Relaxed crystal structures

BaPdAuBi2 (P21/m), relaxed in r2SCAN+rVV10:
{"group": "P2_1/m", "cell": {"a": 4.938, "b": 4.847, "c": 11.461, "beta": 91.28}, "sites": [["Ba", "2e", 0.234, 0.25, 0.237], ["Pd", "2e", 0.8158, 0.25, 0.003], ["Au", "2e", 0.2497, 0.25, 0.6463], ["Bi", "2e", 0.2979, 0.25, 0.8904], ["Bi", "2e", 0.7462, 0.25, 0.5008]]}

BaCuBi (P63/mmc), relaxed in r2SCAN+rVV10:
{"group": "P6_3/mmc", "cell": {"a": 4.7, "c": 9.509}, "sites": [["Ba", "2a", 0, 0, 0], ["Cu", "2c", "1/3", "2/3", 0.25], ["Bi", "2d", "1/3", "2/3", 0.75]]}

BaCdBi2 (I4/mmm), relaxed in r2SCAN+rVV10:
{"group": "I4/mmm", "cell": {"a": 4.692, "c": 24.354}, "sites": [["Ba", "4e", 0, 0, 0.1149], ["Cd", "4d", 0, 0.5, 0.25], ["Bi", "4c", 0, 0.5, 0], ["Bi", "4e", 0, 0, 0.3281]]}

BaPd2Bi2 (P21/m), relaxed in r2SCAN+rVV10:
{"group": "P2_1/m", "cell": {"a": 4.945, "b": 4.858, "c": 10.864, "beta": 91.44}, "sites": [["Ba", "2e", 0.2408, 0.25, 0.2412], ["Pd", "2e", 0.252, 0.25, 0.6254], ["Pd", "2e", 0.8057, 0.25, 0.0009], ["Bi", "2e", 0.2868, 0.25, 0.8802], ["Bi", "2e", 0.7481, 0.25, 0.5022]]}

Ba4LaIn4Bi5 (P4nc), relaxed in r2SCAN+rVV10:
{"group": "P4nc", "cell": {"a": 10.537, "c": 8.883}, "sites": [["La", "2a", 0, 0, 0], ["Ba", "8c", 0.1004, 0.3124, 0.3287], ["In", "8c", 0.0767, 0.8184, 0.6715], ["Bi", "2a", 0, 0, 0.3723], ["Bi", "8c", 0.1104, 0.7016, 0.0093]]}

KBa3LaIn4Bi5 (Pc), relaxed in r2SCAN+rVV10:
{"group": "Pn", "cell": {"a": 10.604, "b": 10.55, "c": 8.769, "beta": 89.7}, "sites": [["La", "2a", 0, 0.7514, 0], ["K", "2a", 0.1004, 0.0667, 0.3397], ["Ba", "2a", 0.9028, 0.4301, 0.3301], ["Ba", "2a", 0.6875, 0.8521, 0.3332], ["Ba", "2a", 0.3142, 0.6497, 0.3301], ["In", "2a", 0.0808, 0.5683, 0.6762], ["In", "2a", 0.9113, 0.9418, 0.6905], ["In", "2a", 0.1671, 0.8317, 0.6612], ["In", "2a", 0.8239, 0.6757, 0.6682], ["Bi", "2a", 0.0001, 0.7489, 0.3735], ["Bi", "2a", 0.1144, 0.4544, 0.0116], ["Bi", "2a", 0.8917, 0.05, 0.0244], ["Bi", "2a", 0.2946, 0.8599, 0.0069], ["Bi", "2a", 0.7053, 0.6375, 0.0127]]}

Li4Ba3Bi4 (Immm), relaxed in r2SCAN+rVV10:
{"group": "Immm", "cell": {"a": 5.094, "b": 7.781, "c": 16.719}, "sites": [["Li", "8l", 0, 0.3081, 0.3249], ["Ba", "2a", 0, 0, 0], ["Ba", "4j", 0.5, 0, 0.3689], ["Bi", "4h", 0, 0.194, 0.5], ["Bi", "4i", 0, 0, 0.2138]]}

Ba2Cd3Bi4 (Cmce), relaxed in r2SCAN+rVV10:
{"group": "Cmce", "cell": {"a": 6.951, "b": 17.485, "c": 9.34}, "sites": [["Ba", "8f", 0, 0.1171, 0.4238], ["Cd", "4a", 0, 0, 0], ["Cd", "8e", 0.25, 0.2808, 0.25], ["Bi", "8e", 0.25, 0.4494, 0.25], ["Bi", "8f", 0, 0.1864, 0.0571]]}
